Relaxed structures from a DFT study of O on C's site at the 90° Shockley partial in C (Fd-3m)

They can include metastable forms and reference structures, such as a clean host or a free molecule. Learned potentials proposed many of the starting structures, and made any amorphous part.

The defect in the dipole's cell (C575O, charge -2), relaxed in r2SCAN:
576
Lattice="12.3639 -12.4029 0.0097 13.8274 12.4029 -0.0127 0 0 10.0687" pbc="T T T"
C 12.929 -10.569 0.02
C 14.339 -10.037 0.019
C 9.914 -8.53 0.017
C 14.279 -8.493 0.013
C 11.363 -7.995 0.015
C 15.701 -7.961 0.008
C 6.921 -6.477 0.017
C 11.34 -6.443 0.011
C 15.687 -6.436 0.005
C 8.394 -5.934 0.008
C 12.798 -5.926 0.01
C 12.818 -4.381 0.008
C 5.403 -3.853 0.007
C 14.283 -3.874 0.004
C 18.579 -3.932 0.001
C 9.896 -3.845 0.007
C 22.811 -2.393 0.008
C 9.959 -2.289 0.009
C 14.354 -2.331 0.003
C 2.361 -1.815 0.019
C 11.476 -1.79 0.007
C 2.2 -0.247 0.036
C 11.628 -0.244 0.017
C 22.591 0.194 0.019
C 0.713 0.265 0.021
C 4.984 0.317 0.048
C 13.114 0.259 0.004
C 13.254 1.806 0.006
C 22.377 1.755 0.026
C 4.837 1.893 0.008
C 8.998 1.933 0.017
C 14.745 2.31 0.005
C 23.814 2.322 0.006
C 10.431 2.381 0.006
C 19.276 3.78 0.027
C 10.486 3.908 0.003
C 14.818 3.856 0.005
C 20.76 4.329 0.017
C 11.933 4.4 0.002
C 16.306 4.357 0.008
C 11.953 5.933 0.002
C 16.321 5.916 0.005
C 13.4 6.444 0.002
C 17.792 6.435 0.008
C 9.076 6.452 0.004
C 9.068 7.968 0.01
C 13.381 7.987 0.001
C 17.769 8.004 0.002
C 10.493 8.486 -0.002
C 14.821 8.507 0.001
C 14.757 10.054 0.002
C 11.846 10.558 -0.007
C 19.255 2.169 0.052
C 8.776 0.449 0.174
C 7.275 0.459 0.843
C 6.948 1.947 1.138
C 17.842 -6.433 1.25
C 7.662 -3.818 1.236
C 7.674 -2.235 1.205
C 9.263 -1.741 1.25
C 15.292 0.236 1.244
C 8.328 2.479 1.247
C 5.483 4.463 1.228
C 10.76 -10.586 1.277
C 12.181 -10.051 1.277
C 12.111 -8.505 1.274
C 16.427 -8.468 1.261
C 9.154 -8.028 1.277
C 13.546 -7.982 1.271
C 9.134 -6.452 1.27
C 13.525 -6.441 1.268
C 6.182 -5.948 1.274
C 10.604 -5.926 1.27
C 14.969 -5.925 1.264
C 19.284 -5.943 1.258
C 6.171 -4.354 1.263
C 10.618 -4.367 1.268
C 14.989 -4.392 1.262
C 19.286 -4.439 1.263
C 12.101 -3.861 1.267
C 16.439 -3.894 1.259
C 20.705 -3.912 1.282
C 16.504 -2.359 1.257
C 20.693 -2.369 1.307
C 3.132 -2.323 1.278
C 12.17 -2.314 1.267
C 17.956 -1.884 1.257
C 22.104 -1.859 1.276
C 4.592 -1.763 1.286
C 13.659 -1.809 1.262
C 22.049 -0.383 1.266
C 13.796 -0.264 1.256
C 18.133 -0.322 1.261
C 4.44 -0.2 1.345
C 9.516 -0.189 1.311
C 2.897 0.292 1.308
C 10.972 0.284 1.283
C 24.751 0.25 1.262
C 11.101 1.835 1.268
C 15.449 1.779 1.258
C 2.717 1.856 1.271
C 21.589 2.215 1.276
C 12.565 2.331 1.265
C 16.98 2.267 1.265
C 4.104 2.405 1.26
C 17.035 3.826 1.266
C 21.51 3.803 1.272
C 12.636 3.874 1.262
C 8.347 3.966 1.254
C 18.536 4.326 1.282
C 9.784 4.435 1.258
C 14.103 4.38 1.262
C 9.797 5.949 1.26
C 14.125 5.926 1.26
C 18.536 5.913 1.267
C 15.587 6.44 1.261
C 11.234 6.451 1.259
C 11.219 7.98 1.258
C 15.566 7.994 1.26
C 12.646 8.502 1.258
C 17.022 8.525 1.261
C 12.586 10.044 1.256
C 14.002 10.571 1.258
C 13.86 12.142 1.259
C 19.855 1.619 1.373
C 19.458 0.249 1.701
C 7.372 -0.158 2.317
C 6.208 2.473 2.434
C 12.933 -10.567 2.537
C 14.342 -10.034 2.537
C 9.917 -8.527 2.534
C 14.28 -8.493 2.53
C 11.365 -7.994 2.532
C 15.703 -7.966 2.524
C 6.924 -6.471 2.532
C 11.341 -6.442 2.529
C 15.687 -6.44 2.521
C 8.394 -5.926 2.524
C 12.798 -5.926 2.526
C 17.123 -5.934 2.514
C 12.817 -4.382 2.524
C 17.135 -4.423 2.517
C 8.397 -4.343 2.514
C 14.28 -3.875 2.521
C 18.573 -3.949 2.52
C 5.434 -3.823 2.526
C 9.891 -3.837 2.527
C 18.592 -2.46 2.529
C 22.82 -2.391 2.525
C 9.943 -2.278 2.531
C 14.349 -2.334 2.519
C 5.392 -2.223 2.518
C 2.354 -1.817 2.532
C 11.469 -1.786 2.531
C 15.811 -1.838 2.515
C 7.021 -1.7 2.452
C 15.93 -0.292 2.512
C 24.098 -0.275 2.536
C 2.195 -0.245 2.542
C 11.62 -0.242 2.545
C 17.383 0.174 2.497
C 22.599 0.203 2.486
C 0.721 0.265 2.529
C 13.114 0.261 2.53
C 13.254 1.807 2.523
C 22.378 1.763 2.512
C 4.812 1.943 2.526
C 8.967 1.882 2.515
C 14.745 2.31 2.519
C 23.818 2.325 2.525
C 10.416 2.358 2.522
C 10.477 3.897 2.517
C 14.818 3.858 2.519
C 6.204 3.97 2.469
C 20.763 4.342 2.53
C 11.929 4.394 2.518
C 16.306 4.361 2.521
C 7.633 4.462 2.504
C 11.951 5.929 2.516
C 16.322 5.923 2.519
C 7.638 5.964 2.511
C 13.399 6.442 2.517
C 17.798 6.444 2.522
C 9.077 6.458 2.516
C 9.07 7.974 2.522
C 13.38 7.984 2.516
C 17.78 8.022 2.518
C 10.497 8.487 2.519
C 14.819 8.505 2.517
C 14.755 10.052 2.517
C 11.854 10.559 2.518
C 19.962 -1.906 2.626
C 8.823 0.319 2.553
C 17.651 1.739 2.553
C 19.246 2.227 2.591
C 19.27 3.819 2.562
C 5.033 0.446 2.7
C 19.641 -0.409 2.96
C 6.523 0.455 3.376
C 18.089 -0.449 3.667
C 21.977 -0.307 3.749
C 6.852 1.935 3.669
C 5.486 4.458 3.749
C 10.763 -10.588 3.796
C 12.184 -10.052 3.797
C 12.112 -8.506 3.792
C 16.426 -8.463 3.787
C 9.163 -8.011 3.792
C 13.546 -7.982 3.789
C 9.138 -6.446 3.786
C 13.524 -6.442 3.786
C 17.844 -6.435 3.769
C 6.18 -5.945 3.79
C 10.606 -5.924 3.786
C 14.967 -5.929 3.781
C 19.285 -5.942 3.779
C 6.17 -4.355 3.783
C 10.62 -4.367 3.784
C 14.985 -4.399 3.78
C 19.29 -4.439 3.784
C 12.102 -3.861 3.783
C 16.429 -3.905 3.776
C 20.723 -3.942 3.8
C 7.658 -3.818 3.772
C 16.479 -2.384 3.777
C 20.713 -2.436 3.824
C 3.122 -2.332 3.785
C 12.172 -2.315 3.784
C 7.667 -2.232 3.753
C 17.907 -1.927 3.769
C 22.095 -1.882 3.775
C 4.56 -1.764 3.782
C 13.658 -1.809 3.779
C 9.224 -1.741 3.81
C 13.792 -0.261 3.783
C 4.292 -0.192 3.843
C 15.268 0.24 3.772
C 24.782 0.248 3.782
C 2.848 0.286 3.811
C 10.922 0.29 3.817
C 11.091 1.835 3.786
C 15.43 1.787 3.783
C 2.713 1.859 3.789
C 12.562 2.329 3.78
C 16.947 2.287 3.781
C 21.598 2.291 3.794
C 4.104 2.42 3.787
C 8.293 2.398 3.756
C 17.023 3.841 3.784
C 21.531 3.844 3.787
C 8.33 3.929 3.762
C 12.635 3.874 3.778
C 9.775 4.416 3.772
C 14.102 4.379 3.778
C 18.525 4.35 3.796
C 9.792 5.938 3.773
C 14.125 5.925 3.777
C 18.53 5.924 3.787
C 11.235 6.44 3.773
C 15.586 6.438 3.778
C 11.222 7.966 3.772
C 15.565 7.991 3.776
C 12.65 8.495 3.774
C 17.018 8.52 3.776
C 12.595 10.037 3.772
C 14.011 10.569 3.777
C 13.884 12.142 3.782
C 9.369 -0.193 3.857
C 20.138 1.728 3.859
C 20.514 0.187 3.985
C 6.431 -0.177 4.831
C 14.281 -8.492 5.049
C 15.703 -7.96 5.043
C 11.34 -6.442 5.047
C 15.688 -6.435 5.04
C 8.394 -5.931 5.042
C 12.797 -5.926 5.045
C 17.128 -5.928 5.031
C 8.4 -4.352 5.031
C 12.816 -4.381 5.043
C 17.143 -4.41 5.034
C 5.402 -3.852 5.042
C 14.28 -3.874 5.039
C 18.59 -3.924 5.041
C 9.895 -3.844 5.042
C 18.623 -2.398 5.046
C 22.826 -2.415 5.03
C 5.345 -2.295 5.031
C 9.958 -2.289 5.043
C 14.346 -2.331 5.037
C 11.473 -1.79 5.041
C 15.812 -1.836 5.028
C 6.798 -1.726 4.964
C 15.965 -0.287 5.008
C 24.102 -0.286 5.027
C 17.495 0.185 4.962
C 22.65 0.189 4.996
C 13.106 0.26 5.039
C 17.676 1.736 5.011
C 13.248 1.808 5.041
C 22.378 1.759 5.047
C 4.837 1.893 5.042
C 14.736 2.313 5.038
C 23.817 2.327 5.047
C 10.43 2.381 5.039
C 6.21 2.452 4.966
C 10.486 3.907 5.035
C 14.814 3.859 5.039
C 6.2 3.958 4.998
C 20.758 4.344 5.044
C 7.632 4.448 5.018
C 11.933 4.399 5.036
C 16.301 4.364 5.04
C 11.955 5.93 5.034
C 16.318 5.92 5.04
C 7.638 5.951 5.023
C 9.08 6.442 5.034
C 13.401 6.442 5.035
C 17.789 6.441 5.042
C 9.075 7.95 5.04
C 13.383 7.983 5.034
C 17.768 8.007 5.037
C 10.502 8.468 5.026
C 14.823 8.505 5.036
C 14.76 10.051 5.037
C 11.859 10.545 5.027
C 12.934 -10.568 5.058
C 14.343 -10.036 5.056
C 9.914 -8.526 5.053
C 11.365 -7.994 5.051
C 6.92 -6.469 5.051
C 20.071 -1.932 5.117
C 2.364 -1.816 5.056
C 2.207 -0.247 5.077
C 11.624 -0.243 5.052
C 0.727 0.264 5.063
C 4.985 0.317 5.083
C 8.998 1.932 5.051
C 19.257 2.229 5.063
C 19.265 3.811 5.052
C 8.776 0.449 5.208
C 20.398 -0.45 5.397
C 7.275 0.459 5.877
C 21.904 -0.445 6.132
C 7.674 -2.235 6.24
C 18.066 -0.322 6.24
C 6.948 1.946 6.173
C 10.755 -10.589 6.312
C 12.181 -10.053 6.313
C 12.11 -8.507 6.309
C 16.427 -8.469 6.295
C 9.149 -8.033 6.31
C 13.546 -7.982 6.306
C 9.128 -6.455 6.304
C 13.524 -6.441 6.302
C 17.841 -6.439 6.283
C 19.284 -5.955 6.29
C 6.18 -5.946 6.309
C 10.601 -5.929 6.305
C 14.969 -5.926 6.298
C 19.288 -4.458 6.296
C 6.17 -4.353 6.298
C 10.616 -4.368 6.303
C 14.988 -4.392 6.296
C 20.722 -3.972 6.324
C 12.099 -3.862 6.302
C 16.438 -3.895 6.291
C 7.662 -3.818 6.271
C 20.717 -2.481 6.347
C 16.494 -2.358 6.286
C 3.132 -2.323 6.314
C 12.167 -2.314 6.303
C 17.941 -1.884 6.284
C 22.116 -1.942 6.287
C 4.593 -1.763 6.321
C 13.654 -1.809 6.297
C 9.262 -1.741 6.285
C 13.786 -0.263 6.293
C 9.515 -0.189 6.347
C 15.276 0.24 6.277
C 24.749 0.243 6.294
C 2.901 0.291 6.344
C 10.971 0.284 6.319
C 11.1 1.835 6.303
C 15.439 1.784 6.291
C 2.72 1.855 6.307
C 21.542 2.209 6.308
C 12.563 2.331 6.301
C 16.97 2.274 6.291
C 4.105 2.404 6.295
C 8.328 2.478 6.281
C 17.029 3.832 6.297
C 21.494 3.809 6.302
C 12.635 3.874 6.297
C 8.348 3.963 6.288
C 18.528 4.332 6.312
C 9.786 4.429 6.292
C 14.102 4.38 6.297
C 5.483 4.46 6.262
C 9.8 5.939 6.293
C 14.125 5.926 6.296
C 18.533 5.918 6.303
C 11.237 6.444 6.293
C 15.587 6.44 6.297
C 11.224 7.97 6.291
C 15.566 7.993 6.296
C 12.649 8.494 6.292
C 17.022 8.525 6.297
C 12.592 10.035 6.289
C 14.005 10.567 6.294
C 13.863 12.137 6.297
C 4.443 -0.2 6.382
C 19.527 0.151 6.421
C 19.892 1.69 6.355
C 7.372 -0.158 7.352
C 17.121 -5.939 7.547
C 17.132 -4.429 7.548
C 8.395 -4.344 7.549
C 18.57 -3.965 7.545
C 18.585 -2.482 7.543
C 15.809 -1.835 7.544
C 7.021 -1.7 7.487
C 15.935 -0.286 7.534
C 24.045 -0.292 7.527
C 17.395 0.183 7.497
C 22.513 0.191 7.497
C 22.343 1.75 7.547
C 6.208 2.471 7.469
C 6.204 3.967 7.504
C 7.633 4.457 7.539
C 7.638 5.955 7.546
C 11.85 10.548 7.545
C 12.932 -10.569 7.571
C 14.342 -10.036 7.571
C 9.907 -8.534 7.567
C 14.279 -8.495 7.564
C 11.361 -7.999 7.566
C 15.702 -7.968 7.558
C 6.918 -6.475 7.567
C 11.338 -6.445 7.563
C 15.686 -6.443 7.555
C 8.391 -5.931 7.56
C 12.797 -5.928 7.561
C 12.816 -4.382 7.559
C 14.28 -3.874 7.555
C 5.434 -3.824 7.562
C 9.889 -3.839 7.562
C 22.823 -2.402 7.558
C 9.941 -2.279 7.566
C 14.347 -2.332 7.552
C 5.392 -2.223 7.553
C 19.974 -1.964 7.607
C 2.354 -1.818 7.567
C 11.468 -1.786 7.567
C 2.196 -0.247 7.577
C 11.619 -0.242 7.582
C 0.719 0.263 7.563
C 8.822 0.319 7.588
C 13.114 0.261 7.567
C 17.651 1.731 7.568
C 13.254 1.807 7.559
C 4.812 1.942 7.561
C 8.967 1.881 7.55
C 19.247 2.215 7.613
C 14.746 2.31 7.555
C 23.803 2.316 7.553
C 10.415 2.357 7.558
C 19.262 3.799 7.589
C 10.477 3.896 7.554
C 14.818 3.858 7.556
C 20.756 4.333 7.566
C 11.929 4.393 7.555
C 16.306 4.36 7.557
C 11.951 5.928 7.553
C 16.322 5.921 7.556
C 9.082 6.438 7.554
C 13.399 6.441 7.554
C 17.798 6.442 7.56
C 9.078 7.94 7.56
C 13.38 7.983 7.553
C 17.78 8.021 7.554
C 10.499 8.472 7.553
C 14.819 8.504 7.553
C 14.754 10.05 7.552
C 5.034 0.445 7.735
C 19.673 -0.475 7.789
C 6.523 0.454 8.412
C 18.133 -0.445 8.626
C 6.852 1.935 8.705
C 10.75 -10.592 8.823
C 12.177 -10.056 8.825
C 12.108 -8.509 8.825
C 16.425 -8.464 8.822
C 9.157 -8.021 8.827
C 13.544 -7.984 8.822
C 9.134 -6.452 8.82
C 13.523 -6.443 8.819
C 17.842 -6.439 8.803
C 6.18 -5.951 8.826
C 10.604 -5.927 8.821
C 14.967 -5.929 8.815
C 19.283 -5.948 8.812
C 6.17 -4.358 8.818
C 10.619 -4.368 8.818
C 14.985 -4.397 8.813
C 19.286 -4.449 8.814
C 20.722 -3.961 8.824
C 12.102 -3.862 8.818
C 16.431 -3.904 8.807
C 7.657 -3.82 8.807
C 20.709 -2.468 8.828
C 16.484 -2.377 8.802
C 3.122 -2.332 8.819
C 12.173 -2.316 8.819
C 7.666 -2.232 8.788
C 17.919 -1.93 8.778
C 22.086 -1.892 8.809
C 4.56 -1.765 8.816
C 13.662 -1.809 8.814
C 9.223 -1.742 8.845
C 13.801 -0.263 8.819
C 21.939 -0.332 8.784
C 20.487 0.096 8.828
C 15.29 0.238 8.807
C 24.739 0.247 8.799
C 2.847 0.286 8.845
C 11.092 1.835 8.822
C 15.442 1.783 8.816
C 2.712 1.858 8.823
C 12.564 2.329 8.817
C 16.962 2.275 8.817
C 21.583 2.265 8.837
C 4.103 2.419 8.821
C 8.292 2.398 8.792
C 17.028 3.831 8.819
C 21.52 3.827 8.824
C 8.33 3.928 8.799
C 12.636 3.874 8.814
C 18.529 4.328 8.835
C 9.775 4.414 8.811
C 14.104 4.378 8.814
C 5.485 4.456 8.783
C 9.792 5.935 8.813
C 14.125 5.924 8.813
C 18.534 5.914 8.822
C 11.233 6.442 8.811
C 15.586 6.437 8.814
C 11.219 7.97 8.811
C 15.564 7.99 8.811
C 12.646 8.497 8.81
C 17.018 8.519 8.811
C 12.588 10.041 8.809
C 14.004 10.569 8.809
C 13.863 12.139 8.801
C 4.291 -0.193 8.877
C 9.369 -0.194 8.893
C 10.922 0.29 8.853
C 20.119 1.679 8.88
O 20.019 -0.551 9.947
C 6.431 -0.178 9.866
C 6.797 -1.726 9.999
C 15.999 -0.296 10.044
C 17.56 0.184 10.012
C 6.209 2.453 10.001
C 6.199 3.959 10.033
C 17.125 -5.93 10.065
C 8.4 -4.354 10.065
C 17.139 -4.414 10.067
C 18.605 -2.42 10.062
C 5.344 -2.295 10.065
C 20.026 -1.94 10.061
C 15.827 -1.835 10.064
C 24.078 -0.278 10.055
C 17.699 1.722 10.053
C 7.632 4.451 10.054
C 7.637 5.956 10.06
